Relaxed surfaces of Ge3Au3Li10Te2 (R3m)

Miller indices refer to the conventional cell with roughly a = 4.4 Å, c = 55.9 Å. A slab's termination, or an adsorbate's site, needn't be the most stable one. Unless it was free, the lattice is the bulk crystal's, which may come from another functional.

A (0001) slab (3 Au, 3 Ge, 10 Li and 2 Te atoms), relaxed in r2SCAN with the first 9 atoms held:
18
Lattice="4.4198 0 0 -2.2099 3.8277 0 0 0 31.6376" pbc="T T F"
Te 0 2.552 12.077
Li 0 0 13.15
Li 0 2.552 14.89
Ge 0 0 15.917
Au 2.21 1.276 16.561
Li 0 2.552 17.55
Li 0 0 18.5
Ge 2.21 1.276 19.282
Au 0 2.552 20.237
Li 0 0 7.463
Te 2.21 1.276 8.226
Li 0 2.552 9.27
Li 2.21 1.276 11.074
Li 0 0 20.932
Li 2.21 1.276 21.933
Ge 0 2.552 23.053
Au 0 0 23.461
Li 2.21 1.276 24.485

A (0001) slab (3 Au, 3 Ge, 10 Li and 2 Te atoms), relaxed in r2SCAN with the first 9 atoms held:
18
Lattice="4.4198 0 0 -2.2099 3.8277 0 0 0 31.1573" pbc="T T F"
Ge 0 2.552 11.522
Au 0 0 12.477
Li 2.21 1.276 13.228
Li 0 2.552 14.177
Ge 0 0 15.178
Au 2.21 1.276 15.759
Li 0 2.552 16.748
Li 0 0 18.007
Te 2.21 1.276 19.092
Li 0 0 7.209
Ge 2.21 1.276 8.172
Au 0 2.552 8.764
Li 0 0 9.816
Li 2.21 1.276 10.767
Li 0 2.552 20.163
Li 2.21 1.276 21.938
Te 0 2.552 22.994
Li 0 0 23.761
